Relaxed surfaces of MgPd8H6 (P-1)

Miller indices refer to the conventional cell with roughly a = 4.9 Å, b = 5.2 Å, c = 7.5 Å, alpha = 93.9°, beta = 104.1°, gamma = 118.4°. A slab's termination, or an adsorbate's site, needn't be the most stable one. Unless it was free, the lattice is the bulk crystal's, which may come from another functional.

A (001) slab with CO added as an adsorbate (1 C, 36 H, 6 Mg, 1 O and 48 Pd atoms), relaxed in RPBE with the first 45 atoms held:
92
Lattice="-7.3616 -4.6635 0 7.377 -4.6635 0 0 0 27.3126" pbc="T T F"
H 0.022 -7.813 5.994
H -2.518 -6.279 5.968
H 2.395 -6.279 5.968
H -4.896 -4.749 5.979
H 0.017 -4.749 5.979
H 4.93 -4.749 5.979
H -2.442 -3.149 5.994
H 2.471 -3.149 5.994
H -0.069 -1.615 5.968
Pd -0.748 -6.279 6.547
Pd 4.165 -6.279 6.547
Pd 1.701 -1.615 6.547
Pd 1.709 -7.83 6.577
Pd -3.208 -4.736 6.583
Pd 1.705 -4.736 6.583
Pd 6.617 -4.736 6.583
Pd -0.755 -3.167 6.577
Pd 4.158 -3.167 6.577
Pd -1.412 -7.805 8.848
Mg -3.886 -6.291 8.828
Mg 1.027 -6.291 8.828
Pd -3.876 -3.141 8.848
Pd 1.037 -3.141 8.848
Mg -1.438 -1.627 8.828
Pd -6.338 -4.757 8.855
Pd -1.425 -4.757 8.855
Pd 3.488 -4.757 8.855
H -2.56 -4.779 10.3
H 2.352 -4.779 10.3
H -4.983 -3.18 10.324
H -0.071 -3.18 10.324
H 4.842 -3.18 10.324
H -0.112 -0.116 10.3
Pd 0.529 -7.88 11.184
Pd -1.979 -6.302 11.229
Pd 2.934 -6.302 11.229
Pd -4.374 -4.744 11.151
Pd 0.539 -4.744 11.151
Pd 5.452 -4.744 11.151
Pd -1.935 -3.216 11.184
Pd 2.978 -3.216 11.184
Pd 0.47 -1.638 11.229
H -0.207 -6.286 11.729
H 4.705 -6.286 11.729
H 2.241 -1.622 11.729
H 0.749 -7.897 13.077
H -1.699 -3.231 13.071
H 3.203 -3.247 13.079
Pd 0.018 -6.312 13.639
Pd -4.855 -3.212 13.572
Pd 0.066 -3.223 13.596
Pd 4.967 -3.233 13.598
Pd 2.474 -1.652 13.626
Pd -2.443 -1.648 13.64
Pd -2.444 -4.776 13.679
Pd 2.464 -4.793 13.677
Pd -0.005 -0.114 13.675
H -4.208 -4.742 14.412
H 3.091 -6.355 14.498
H -1.85 -6.349 14.498
H 5.596 -4.757 14.52
H 0.653 -4.747 14.513
H 0.608 -1.672 14.512
Pd -5.409 -4.737 15.909
Mg -0.465 -7.876 16.016
Pd -2.926 -6.38 15.984
Pd 1.989 -6.387 16.001
Pd -0.462 -4.775 15.974
Pd 4.49 -4.778 15.992
Mg -2.913 -3.242 15.999
Mg 2.002 -3.245 15.959
Pd -0.508 -1.722 15.98
H -5.383 -4.809 17.699
Pd 1.311 -4.764 18.23
Pd 1.32 -1.798 18.182
Pd 3.79 -6.359 18.255
Pd -1.168 -6.295 18.271
Pd -3.623 -4.761 18.274
Pd -1.164 -3.262 18.297
Pd 3.756 -3.271 18.253
Pd 1.258 -7.849 18.392
Pd 6.272 -4.788 18.359
H -1.916 -7.87 18.737
H -4.365 -6.445 18.837
H 2.979 -4.801 18.836
H 0.531 -6.275 18.867
H -1.985 -4.74 18.948
H -4.235 -3.188 18.948
H 0.602 -3.25 18.919
H -1.939 -1.757 18.896
C 0.223 -8.944 19.839
O 0.295 -9.057 20.999

A (001) slab (36 H, 6 Mg and 48 Pd atoms), relaxed in RPBE with the first 45 atoms held:
90
Lattice="-7.3616 -4.6635 0 7.377 -4.6635 0 0 0 27.3126" pbc="T T F"
H 0.022 -7.813 5.994
H -2.518 -6.279 5.968
H 2.395 -6.279 5.968
H -4.896 -4.749 5.979
H 0.017 -4.749 5.979
H 4.93 -4.749 5.979
H -2.442 -3.149 5.994
H 2.471 -3.149 5.994
H -0.069 -1.615 5.968
Pd -0.748 -6.279 6.547
Pd 4.165 -6.279 6.547
Pd 1.701 -1.615 6.547
Pd 1.709 -7.83 6.577
Pd -3.208 -4.736 6.583
Pd 1.705 -4.736 6.583
Pd 6.617 -4.736 6.583
Pd -0.755 -3.167 6.577
Pd 4.158 -3.167 6.577
Pd -1.412 -7.805 8.848
Mg -3.886 -6.291 8.828
Mg 1.027 -6.291 8.828
Pd -3.876 -3.141 8.848
Pd 1.037 -3.141 8.848
Mg -1.438 -1.627 8.828
Pd -6.338 -4.757 8.855
Pd -1.425 -4.757 8.855
Pd 3.488 -4.757 8.855
H -2.56 -4.779 10.3
H 2.352 -4.779 10.3
H -4.983 -3.18 10.324
H -0.071 -3.18 10.324
H 4.842 -3.18 10.324
H -0.112 -0.116 10.3
Pd 0.529 -7.88 11.184
Pd -1.979 -6.302 11.229
Pd 2.934 -6.302 11.229
Pd -4.374 -4.744 11.151
Pd 0.539 -4.744 11.151
Pd 5.452 -4.744 11.151
Pd -1.935 -3.216 11.184
Pd 2.978 -3.216 11.184
Pd 0.47 -1.638 11.229
H -0.207 -6.286 11.729
H 4.705 -6.286 11.729
H 2.241 -1.622 11.729
H 0.747 -7.9 13.081
H -1.7 -3.246 13.075
H 3.197 -3.226 13.077
Pd 0.033 -6.301 13.624
Pd -4.858 -3.235 13.589
Pd 0.071 -3.238 13.581
Pd 4.972 -3.201 13.589
Pd -2.44 -1.662 13.63
Pd 2.463 -1.635 13.643
Pd -2.449 -4.781 13.681
Pd 2.485 -4.779 13.66
Pd -0.013 -0.114 13.681
H -1.873 -6.337 14.527
H 3.094 -6.349 14.496
H -4.272 -4.751 14.505
H 0.649 -4.753 14.518
H 5.594 -4.739 14.473
H 0.601 -1.689 14.498
Pd 4.503 -4.768 15.947
Mg -0.47 -7.823 15.987
Pd -2.953 -6.361 16
Pd 2.018 -6.35 15.964
Pd -0.463 -4.778 15.973
Pd -5.456 -4.744 15.974
Mg -2.936 -3.255 16.006
Mg 2.028 -3.285 15.969
Pd -0.499 -1.778 15.964
H -5.572 -4.789 17.864
Pd 3.848 -6.307 18.249
Pd 6.346 -4.785 18.184
Pd 1.346 -1.86 18.175
Pd 1.3 -7.749 18.28
Pd -1.17 -6.305 18.277
Pd -3.674 -4.755 18.289
Pd 1.331 -4.791 18.265
Pd -1.164 -3.28 18.286
Pd 3.851 -3.303 18.28
H -1.723 -7.942 18.811
H -4.327 -6.477 18.802
H -1.814 -1.666 18.778
H 0.493 -6.309 18.942
H -2.014 -4.754 18.91
H 2.997 -4.772 18.884
H 0.597 -3.291 18.923
H -4.29 -3.124 18.859

A (001) slab with O2H added as an adsorbate (37 H, 6 Mg, 2 O and 48 Pd atoms), relaxed in RPBE with the first 45 atoms held:
93
Lattice="-7.3616 -4.6635 0 7.377 -4.6635 0 0 0 27.3126" pbc="T T F"
H 0.022 -7.813 5.994
H -2.518 -6.279 5.968
H 2.395 -6.279 5.968
H -4.896 -4.749 5.979
H 0.017 -4.749 5.979
H 4.93 -4.749 5.979
H -2.442 -3.149 5.994
H 2.471 -3.149 5.994
H -0.069 -1.615 5.968
Pd -0.748 -6.279 6.547
Pd 4.165 -6.279 6.547
Pd 1.701 -1.615 6.547
Pd 1.709 -7.83 6.577
Pd -3.208 -4.736 6.583
Pd 1.705 -4.736 6.583
Pd 6.617 -4.736 6.583
Pd -0.755 -3.167 6.577
Pd 4.158 -3.167 6.577
Pd -1.412 -7.805 8.848
Mg -3.886 -6.291 8.828
Mg 1.027 -6.291 8.828
Pd -3.876 -3.141 8.848
Pd 1.037 -3.141 8.848
Mg -1.438 -1.627 8.828
Pd -6.338 -4.757 8.855
Pd -1.425 -4.757 8.855
Pd 3.488 -4.757 8.855
H -2.56 -4.779 10.3
H 2.352 -4.779 10.3
H -4.983 -3.18 10.324
H -0.071 -3.18 10.324
H 4.842 -3.18 10.324
H -0.112 -0.116 10.3
Pd 0.529 -7.88 11.184
Pd -1.979 -6.302 11.229
Pd 2.934 -6.302 11.229
Pd -4.374 -4.744 11.151
Pd 0.539 -4.744 11.151
Pd 5.452 -4.744 11.151
Pd -1.935 -3.216 11.184
Pd 2.978 -3.216 11.184
Pd 0.47 -1.638 11.229
H -0.207 -6.286 11.729
H 4.705 -6.286 11.729
H 2.241 -1.622 11.729
H 0.684 -7.899 13.1
H -1.775 -3.246 13.088
H 3.147 -3.245 13.084
Pd -0.04 -6.295 13.646
Pd -4.928 -3.227 13.601
Pd -0.001 -3.227 13.573
Pd 4.922 -3.234 13.577
Pd -2.517 -1.659 13.635
Pd 2.412 -1.65 13.631
Pd -2.518 -4.776 13.672
Pd 2.396 -4.782 13.66
Pd -0.073 -0.13 13.66
H 0.589 -1.683 14.422
H -1.911 -6.357 14.482
H 3.048 -6.334 14.508
H -4.353 -4.75 14.528
H 5.499 -4.755 14.517
H 0.565 -4.748 14.527
Pd -3.004 -6.401 15.949
Pd 4.334 -4.758 15.949
Pd -0.626 -1.766 15.939
Mg -0.517 -7.878 15.952
Pd 1.963 -6.354 15.985
Pd -5.493 -4.805 15.962
Pd -0.548 -4.753 15.996
Mg -3.035 -3.277 16.029
Mg 1.905 -3.235 15.982
H -0.689 -1.729 17.76
Pd 6.161 -4.655 18.142
Pd 1.263 -7.871 18.232
Pd -1.232 -6.384 18.225
Pd -3.767 -4.939 18.232
Pd 1.241 -4.809 18.246
Pd 3.752 -6.332 18.307
Pd -1.329 -3.399 18.349
Pd 3.646 -3.235 18.262
Pd 1.135 -1.776 18.261
H -4.361 -3.286 18.597
H -6.859 -4.721 18.732
H 0.436 -6.371 18.823
H -1.95 -7.883 18.873
H -2.092 -4.904 18.886
H 2.915 -4.772 18.857
H 0.464 -3.368 18.899
H 2.768 -1.811 18.939
O -2.49 -2.297 20.057
O -1.686 -1.246 20.67
H 5.036 -5.513 21.28

A (001) slab with O2H added as an adsorbate (37 H, 6 Mg, 2 O and 48 Pd atoms), relaxed in RPBE with the first 45 atoms held:
93
Lattice="-7.3616 -4.6635 0 7.377 -4.6635 0 0 0 27.3126" pbc="T T F"
H 0.022 -7.813 5.994
H -2.518 -6.279 5.968
H 2.395 -6.279 5.968
H -4.896 -4.749 5.979
H 0.017 -4.749 5.979
H 4.93 -4.749 5.979
H -2.442 -3.149 5.994
H 2.471 -3.149 5.994
H -0.069 -1.615 5.968
Pd -0.748 -6.279 6.547
Pd 4.165 -6.279 6.547
Pd 1.701 -1.615 6.547
Pd 1.709 -7.83 6.577
Pd -3.208 -4.736 6.583
Pd 1.705 -4.736 6.583
Pd 6.617 -4.736 6.583
Pd -0.755 -3.167 6.577
Pd 4.158 -3.167 6.577
Pd -1.412 -7.805 8.848
Mg -3.886 -6.291 8.828
Mg 1.027 -6.291 8.828
Pd -3.876 -3.141 8.848
Pd 1.037 -3.141 8.848
Mg -1.438 -1.627 8.828
Pd -6.338 -4.757 8.855
Pd -1.425 -4.757 8.855
Pd 3.488 -4.757 8.855
H -2.56 -4.779 10.3
H 2.352 -4.779 10.3
H -4.983 -3.18 10.324
H -0.071 -3.18 10.324
H 4.842 -3.18 10.324
H -0.112 -0.116 10.3
Pd 0.529 -7.88 11.184
Pd -1.979 -6.302 11.229
Pd 2.934 -6.302 11.229
Pd -4.374 -4.744 11.151
Pd 0.539 -4.744 11.151
Pd 5.452 -4.744 11.151
Pd -1.935 -3.216 11.184
Pd 2.978 -3.216 11.184
Pd 0.47 -1.638 11.229
H -0.207 -6.286 11.729
H 4.705 -6.286 11.729
H 2.241 -1.622 11.729
H 0.675 -7.912 13.091
H 3.11 -3.262 13.091
H -1.793 -3.249 13.086
Pd -0.073 -6.326 13.641
Pd 4.888 -3.254 13.57
Pd -4.931 -3.235 13.587
Pd -0.021 -3.231 13.586
Pd -2.533 -1.659 13.628
Pd 2.397 -1.663 13.624
Pd -2.528 -4.79 13.686
Pd 2.359 -4.804 13.662
Pd -0.085 -0.137 13.655
H -1.95 -6.367 14.49
H 2.944 -6.352 14.535
H -4.349 -4.763 14.515
H 0.585 -4.759 14.505
H 5.486 -4.771 14.458
H 0.513 -1.688 14.507
Pd -5.508 -4.8 15.937
Pd 4.251 -4.788 15.936
Mg -0.606 -7.949 15.976
Pd -3.058 -6.417 15.957
Pd 1.813 -6.434 15.973
Pd -0.536 -4.769 15.975
Mg -3.056 -3.235 15.992
Mg 1.85 -3.235 16.007
Pd -0.623 -1.728 15.955
H 4.175 -4.823 17.77
Pd 1.106 -8.015 18.244
Pd -1.285 -6.359 18.203
Pd -3.758 -4.807 18.213
Pd -1.281 -3.289 18.243
Pd 1.105 -1.649 18.235
Pd 3.586 -6.514 18.269
Pd 1.172 -4.853 18.302
Pd 5.993 -4.813 18.254
Pd 3.57 -3.124 18.284
H 0.473 -3.246 18.738
H -1.984 -7.848 18.813
H 0.38 -6.461 18.758
H -2.088 -4.793 18.827
H -2.088 -1.83 18.829
H -4.581 -6.309 18.858
H -7.108 -4.792 18.936
H -4.507 -3.347 18.894
O 2.3 -5.266 20.069
O 3.099 -4.147 20.563
H 2.429 -3.643 21.069

A (001) slab with O2H added as an adsorbate (37 H, 6 Mg, 2 O and 48 Pd atoms), relaxed in RPBE with the first 45 atoms held:
93
Lattice="-7.3616 -4.6635 0 7.377 -4.6635 0 0 0 27.3126" pbc="T T F"
H 0.022 -7.813 5.994
H -2.518 -6.279 5.968
H 2.395 -6.279 5.968
H -4.896 -4.749 5.979
H 0.017 -4.749 5.979
H 4.93 -4.749 5.979
H -2.442 -3.149 5.994
H 2.471 -3.149 5.994
H -0.069 -1.615 5.968
Pd -0.748 -6.279 6.547
Pd 4.165 -6.279 6.547
Pd 1.701 -1.615 6.547
Pd 1.709 -7.83 6.577
Pd -3.208 -4.736 6.583
Pd 1.705 -4.736 6.583
Pd 6.617 -4.736 6.583
Pd -0.755 -3.167 6.577
Pd 4.158 -3.167 6.577
Pd -1.412 -7.805 8.848
Mg -3.886 -6.291 8.828
Mg 1.027 -6.291 8.828
Pd -3.876 -3.141 8.848
Pd 1.037 -3.141 8.848
Mg -1.438 -1.627 8.828
Pd -6.338 -4.757 8.855
Pd -1.425 -4.757 8.855
Pd 3.488 -4.757 8.855
H -2.56 -4.779 10.3
H 2.352 -4.779 10.3
H -4.983 -3.18 10.324
H -0.071 -3.18 10.324
H 4.842 -3.18 10.324
H -0.112 -0.116 10.3
Pd 0.529 -7.88 11.184
Pd -1.979 -6.302 11.229
Pd 2.934 -6.302 11.229
Pd -4.374 -4.744 11.151
Pd 0.539 -4.744 11.151
Pd 5.452 -4.744 11.151
Pd -1.935 -3.216 11.184
Pd 2.978 -3.216 11.184
Pd 0.47 -1.638 11.229
H -0.207 -6.286 11.729
H 4.705 -6.286 11.729
H 2.241 -1.622 11.729
H 0.706 -7.906 13.087
H -1.759 -3.238 13.087
H 3.16 -3.246 13.087
Pd -0.026 -6.314 13.633
Pd -4.895 -3.225 13.58
Pd 0.015 -3.224 13.586
Pd 4.931 -3.236 13.574
Pd -2.486 -1.644 13.643
Pd 2.43 -1.649 13.619
Pd -2.496 -4.784 13.664
Pd 2.408 -4.786 13.661
Pd -0.052 -0.124 13.656
H -1.864 -6.351 14.471
H 3.01 -6.347 14.497
H 5.499 -4.759 14.542
H -4.297 -4.745 14.506
H 0.597 -4.747 14.527
H 0.552 -1.678 14.49
Pd -3.002 -6.413 15.944
Pd -5.447 -4.79 15.937
Mg -0.517 -7.916 15.984
Pd 1.916 -6.394 15.964
Pd -0.54 -4.776 15.96
Pd 4.372 -4.754 15.974
Mg -2.982 -3.227 15.984
Mg 1.924 -3.235 15.978
Pd -0.534 -1.715 15.975
Pd -3.643 -4.805 18.132
Pd -1.203 -6.379 18.218
Pd 3.709 -6.371 18.247
Pd 1.262 -4.791 18.221
Pd 1.288 -1.702 18.225
Pd 1.272 -7.947 18.25
Pd 6.169 -4.791 18.25
Pd -1.193 -3.255 18.274
Pd 3.694 -3.23 18.251
H -1.919 -7.911 18.831
H 0.509 -6.394 18.767
H -6.863 -4.818 18.821
H -1.992 -4.798 18.798
H 2.981 -4.763 18.789
H -4.312 -3.298 18.801
H 0.583 -3.231 18.815
H -1.972 -1.717 18.805
O -4.141 -6.51 21.729
H -4.133 -5.537 21.818
H 1.859 -2.538 22.869
O 2.76 -2.224 23.079

A (001) slab with O added as an adsorbate (24 H, 4 Mg, 1 O and 32 Pd atoms), relaxed in RPBE with the first 42 atoms held:
61
Lattice="-2.4641 4.6635 0 -7.3616 -4.6635 0 0 0 27.3126" pbc="T T F"
H -7.355 -3.149 5.994
H -4.982 -1.615 5.968
H -7.36 -0.085 5.979
H -2.447 -0.085 5.979
H -4.906 1.514 5.994
H -2.533 3.048 5.968
Pd -8.125 -1.615 6.547
Pd -3.212 -1.615 6.547
Pd -5.668 -3.167 6.577
Pd -5.672 -0.073 6.583
Pd -0.76 -0.073 6.583
Pd -3.219 1.497 6.577
Mg -6.351 -1.627 8.828
Pd -6.34 1.522 8.848
Pd -1.427 1.522 8.848
Mg -3.902 3.036 8.828
Pd -8.802 -0.093 8.855
Pd -3.889 -0.093 8.855
H -5.025 -0.116 10.3
H -7.448 1.483 10.324
H -2.535 1.483 10.324
H -2.576 4.548 10.3
Pd -6.848 -3.216 11.184
Pd -4.443 -1.638 11.229
Pd -6.838 -0.08 11.151
Pd -1.926 -0.08 11.151
Pd -4.399 1.447 11.184
Pd -1.994 3.025 11.229
H -7.584 -1.622 11.729
H -2.672 -1.622 11.729
H -6.695 -3.241 13.083
H -4.246 1.422 13.083
Pd -7.431 -1.647 13.629
Pd -7.388 1.438 13.583
Pd -2.475 1.438 13.583
Pd -4.983 3.017 13.629
Pd -4.992 -0.12 13.661
Pd -2.544 4.544 13.661
H -4.383 -1.683 14.489
H -6.806 -0.084 14.512
H -1.893 -0.084 14.512
H -1.934 2.981 14.489
Mg -5.376 1.396 15.94
Mg -7.92 -3.205 16.007
Pd -5.454 -1.711 15.976
Pd -7.96 -0.087 15.971
Pd -2.974 -0.11 15.97
Pd -3.016 2.915 15.971
H -7.05 1.047 17.251
H -4.465 2.903 17.517
H -9.102 -0.079 17.696
Pd -6.12 -0.034 18.219
Pd -8.485 -1.726 18.325
Pd -1.11 -0.142 18.329
Pd -3.609 1.398 18.334
Pd -6.081 -3.201 18.401
Pd -3.556 -1.643 18.36
H -7.813 -3.246 19.05
H -2.827 -0.092 18.961
H -2.715 2.778 18.979
O -5.331 -1.524 19.362

A (001) slab with O added as an adsorbate (24 H, 4 Mg, 1 O and 32 Pd atoms), relaxed in RPBE with the first 42 atoms held:
61
Lattice="-2.4641 4.6635 0 -7.3616 -4.6635 0 0 0 27.3126" pbc="T T F"
H -7.355 -3.149 5.994
H -4.982 -1.615 5.968
H -7.36 -0.085 5.979
H -2.447 -0.085 5.979
H -4.906 1.514 5.994
H -2.533 3.048 5.968
Pd -8.125 -1.615 6.547
Pd -3.212 -1.615 6.547
Pd -5.668 -3.167 6.577
Pd -5.672 -0.073 6.583
Pd -0.76 -0.073 6.583
Pd -3.219 1.497 6.577
Mg -6.351 -1.627 8.828
Pd -6.34 1.522 8.848
Pd -1.427 1.522 8.848
Mg -3.902 3.036 8.828
Pd -8.802 -0.093 8.855
Pd -3.889 -0.093 8.855
H -5.025 -0.116 10.3
H -7.448 1.483 10.324
H -2.535 1.483 10.324
H -2.576 4.548 10.3
Pd -6.848 -3.216 11.184
Pd -4.443 -1.638 11.229
Pd -6.838 -0.08 11.151
Pd -1.926 -0.08 11.151
Pd -4.399 1.447 11.184
Pd -1.994 3.025 11.229
H -7.584 -1.622 11.729
H -2.672 -1.622 11.729
H -6.695 -3.241 13.083
H -4.246 1.422 13.083
Pd -7.431 -1.647 13.629
Pd -7.388 1.438 13.583
Pd -2.475 1.438 13.583
Pd -4.983 3.017 13.629
Pd -4.992 -0.12 13.661
Pd -2.544 4.544 13.661
H -4.383 -1.683 14.489
H -6.806 -0.084 14.512
H -1.893 -0.084 14.512
H -1.934 2.981 14.489
Pd -3.005 -0.106 15.941
Mg -7.955 -3.21 15.991
Pd -5.471 -1.711 15.958
Pd -7.978 -0.177 15.984
Mg -5.489 1.412 15.986
Pd -3.08 2.94 15.978
H -8.974 -0.274 17.57
Pd -6.13 -3.199 18.229
Pd -3.694 -1.67 18.237
Pd -6.181 -0.115 18.248
Pd -3.756 1.384 18.188
Pd -8.649 -1.811 18.34
Pd -1.215 -0.168 18.258
H -6.894 -1.672 18.748
H -6.848 1.46 18.843
H -4.448 2.935 18.774
H -4.507 -0.103 18.86
O -1.316 1.29 19.89
H -2.191 1.259 20.318

A (001) slab (24 H, 4 Mg and 32 Pd atoms), relaxed in RPBE with the first 42 atoms held:
60
Lattice="-2.4641 4.6635 0 -7.3616 -4.6635 0 0 0 27.3126" pbc="T T F"
H -7.355 -3.149 5.994
H -4.982 -1.615 5.968
H -7.36 -0.085 5.979
H -2.447 -0.085 5.979
H -4.906 1.514 5.994
H -2.533 3.048 5.968
Pd -8.125 -1.615 6.547
Pd -3.212 -1.615 6.547
Pd -5.668 -3.167 6.577
Pd -5.672 -0.073 6.583
Pd -0.76 -0.073 6.583
Pd -3.219 1.497 6.577
Mg -6.351 -1.627 8.828
Pd -6.34 1.522 8.848
Pd -1.427 1.522 8.848
Mg -3.902 3.036 8.828
Pd -8.802 -0.093 8.855
Pd -3.889 -0.093 8.855
H -5.025 -0.116 10.3
H -7.448 1.483 10.324
H -2.535 1.483 10.324
H -2.576 4.548 10.3
Pd -6.848 -3.216 11.184
Pd -4.443 -1.638 11.229
Pd -6.838 -0.08 11.151
Pd -1.926 -0.08 11.151
Pd -4.399 1.447 11.184
Pd -1.994 3.025 11.229
H -7.584 -1.622 11.729
H -2.672 -1.622 11.729
H -6.695 -3.241 13.083
H -4.246 1.422 13.083
Pd -7.431 -1.647 13.629
Pd -7.388 1.438 13.583
Pd -2.475 1.438 13.583
Pd -4.983 3.017 13.629
Pd -4.992 -0.12 13.661
Pd -2.544 4.544 13.661
H -4.383 -1.683 14.489
H -6.806 -0.084 14.512
H -1.893 -0.084 14.512
H -1.934 2.981 14.489
Pd -3.031 -0.087 15.943
Mg -7.933 -3.229 15.988
Pd -5.487 -1.743 15.961
Pd -7.937 -0.114 15.981
Mg -5.488 1.398 15.971
Pd -3.057 2.924 15.965
H -4.337 2.959 17.559
H -9.049 -0.155 17.767
Pd -3.638 -1.653 18.219
Pd -6.062 -0.117 18.155
Pd -6.047 -3.176 18.32
Pd -8.477 -1.769 18.284
Pd -1.11 -0.15 18.325
Pd -3.61 1.398 18.306
H -6.725 1.392 18.779
H -2.888 -0.115 18.909
H -7.753 -3.249 19.045
H -2.694 2.753 18.997

A (001) slab with CO added as an adsorbate (1 C, 24 H, 4 Mg, 1 O and 32 Pd atoms), relaxed in RPBE with the first 42 atoms held:
62
Lattice="-2.4641 4.6635 0 -7.3616 -4.6635 0 0 0 27.3126" pbc="T T F"
H -7.355 -3.149 5.994
H -4.982 -1.615 5.968
H -7.36 -0.085 5.979
H -2.447 -0.085 5.979
H -4.906 1.514 5.994
H -2.533 3.048 5.968
Pd -8.125 -1.615 6.547
Pd -3.212 -1.615 6.547
Pd -5.668 -3.167 6.577
Pd -5.672 -0.073 6.583
Pd -0.76 -0.073 6.583
Pd -3.219 1.497 6.577
Mg -6.351 -1.627 8.828
Pd -6.34 1.522 8.848
Pd -1.427 1.522 8.848
Mg -3.902 3.036 8.828
Pd -8.802 -0.093 8.855
Pd -3.889 -0.093 8.855
H -5.025 -0.116 10.3
H -7.448 1.483 10.324
H -2.535 1.483 10.324
H -2.576 4.548 10.3
Pd -6.848 -3.216 11.184
Pd -4.443 -1.638 11.229
Pd -6.838 -0.08 11.151
Pd -1.926 -0.08 11.151
Pd -4.399 1.447 11.184
Pd -1.994 3.025 11.229
H -7.584 -1.622 11.729
H -2.672 -1.622 11.729
H -6.695 -3.241 13.083
H -4.246 1.422 13.083
Pd -7.431 -1.647 13.629
Pd -7.388 1.438 13.583
Pd -2.475 1.438 13.583
Pd -4.983 3.017 13.629
Pd -4.992 -0.12 13.661
Pd -2.544 4.544 13.661
H -4.383 -1.683 14.489
H -6.806 -0.084 14.512
H -1.893 -0.084 14.512
H -1.934 2.981 14.489
Pd -3.093 2.929 15.933
Mg -7.93 -3.221 15.98
Pd -5.442 -1.727 15.993
Pd -7.93 -0.115 15.966
Pd -3.065 -0.111 15.98
Mg -5.494 1.399 16.001
H -3.044 2.988 17.718
Pd -6.16 -0.198 18.244
Pd -1.269 -0.036 18.214
Pd -6.192 -3.253 18.258
Pd -8.632 -1.698 18.276
Pd -3.666 -1.759 18.359
Pd -3.769 1.371 18.396
H -6.958 1.33 18.755
H -6.986 -1.742 18.908
H -4.474 -0.185 18.902
H -9.433 -0.039 18.896
H -1.876 1.402 19.006
C -4.808 2.449 19.851
O -4.732 2.567 21.01

A (001) slab with CO added as an adsorbate (1 C, 24 H, 4 Mg, 1 O and 32 Pd atoms), relaxed in RPBE with the first 42 atoms held:
62
Lattice="-2.4641 4.6635 0 -7.3616 -4.6635 0 0 0 27.3126" pbc="T T F"
H -7.355 -3.149 5.994
H -4.982 -1.615 5.968
H -7.36 -0.085 5.979
H -2.447 -0.085 5.979
H -4.906 1.514 5.994
H -2.533 3.048 5.968
Pd -8.125 -1.615 6.547
Pd -3.212 -1.615 6.547
Pd -5.668 -3.167 6.577
Pd -5.672 -0.073 6.583
Pd -0.76 -0.073 6.583
Pd -3.219 1.497 6.577
Mg -6.351 -1.627 8.828
Pd -6.34 1.522 8.848
Pd -1.427 1.522 8.848
Mg -3.902 3.036 8.828
Pd -8.802 -0.093 8.855
Pd -3.889 -0.093 8.855
H -5.025 -0.116 10.3
H -7.448 1.483 10.324
H -2.535 1.483 10.324
H -2.576 4.548 10.3
Pd -6.848 -3.216 11.184
Pd -4.443 -1.638 11.229
Pd -6.838 -0.08 11.151
Pd -1.926 -0.08 11.151
Pd -4.399 1.447 11.184
Pd -1.994 3.025 11.229
H -7.584 -1.622 11.729
H -2.672 -1.622 11.729
H -6.695 -3.241 13.083
H -4.246 1.422 13.083
Pd -7.431 -1.647 13.629
Pd -7.388 1.438 13.583
Pd -2.475 1.438 13.583
Pd -4.983 3.017 13.629
Pd -4.992 -0.12 13.661
Pd -2.544 4.544 13.661
H -4.383 -1.683 14.489
H -6.806 -0.084 14.512
H -1.893 -0.084 14.512
H -1.934 2.981 14.489
Pd -7.982 -0.098 15.917
Mg -7.939 -3.233 15.995
Pd -5.493 -1.71 15.99
Pd -3 -0.094 15.989
Mg -5.497 1.439 15.982
Pd -3.073 2.942 15.97
H -7.913 -0.148 17.703
Pd -8.641 -1.753 18.226
Pd -3.712 -1.679 18.259
Pd -6.172 -0.089 18.275
Pd -3.771 1.415 18.263
Pd -6.191 -3.217 18.399
Pd -1.232 -0.122 18.352
H -2.079 1.423 18.831
H -6.915 -1.699 18.896
H -4.521 -0.105 18.912
H -4.523 2.924 18.895
H -6.78 1.483 18.972
C -7.214 -4.393 19.797
O -9.58 0.127 20.954

A (001) slab (24 H, 4 Mg and 32 Pd atoms), relaxed in RPBE with the first 42 atoms held:
60
Lattice="-2.4641 4.6635 0 -7.3616 -4.6635 0 0 0 27.3126" pbc="T T F"
H -7.355 -3.149 5.994
H -4.982 -1.615 5.968
H -7.36 -0.085 5.979
H -2.447 -0.085 5.979
H -4.906 1.514 5.994
H -2.533 3.048 5.968
Pd -8.125 -1.615 6.547
Pd -3.212 -1.615 6.547
Pd -5.668 -3.167 6.577
Pd -5.672 -0.073 6.583
Pd -0.76 -0.073 6.583
Pd -3.219 1.497 6.577
Mg -6.351 -1.627 8.828
Pd -6.34 1.522 8.848
Pd -1.427 1.522 8.848
Mg -3.902 3.036 8.828
Pd -8.802 -0.093 8.855
Pd -3.889 -0.093 8.855
H -5.025 -0.116 10.3
H -7.448 1.483 10.324
H -2.535 1.483 10.324
H -2.576 4.548 10.3
Pd -6.848 -3.216 11.184
Pd -4.443 -1.638 11.229
Pd -6.838 -0.08 11.151
Pd -1.926 -0.08 11.151
Pd -4.399 1.447 11.184
Pd -1.994 3.025 11.229
H -7.584 -1.622 11.729
H -2.672 -1.622 11.729
H -6.695 -3.241 13.083
H -4.246 1.422 13.083
Pd -7.431 -1.647 13.629
Pd -7.388 1.438 13.583
Pd -2.475 1.438 13.583
Pd -4.983 3.017 13.629
Pd -4.992 -0.12 13.661
Pd -2.544 4.544 13.661
H -4.383 -1.683 14.489
H -6.806 -0.084 14.512
H -1.893 -0.084 14.512
H -1.934 2.981 14.489
Pd -3.022 -0.111 15.947
Mg -7.895 -3.207 15.985
Pd -5.461 -1.721 15.972
Pd -7.929 -0.118 15.977
Mg -5.493 1.389 15.994
Pd -3.074 2.914 15.956
H -3.14 2.939 17.809
Pd -3.632 -1.721 18.222
Pd -1.211 -0.033 18.183
Pd -6.102 -3.22 18.293
Pd -8.641 -1.72 18.293
Pd -6.159 -0.177 18.265
Pd -3.739 1.289 18.276
H -9.363 -0.034 18.849
H -6.773 1.417 18.822
H -6.979 -1.736 18.89
H -4.461 -0.21 18.905
H -1.946 1.36 18.955
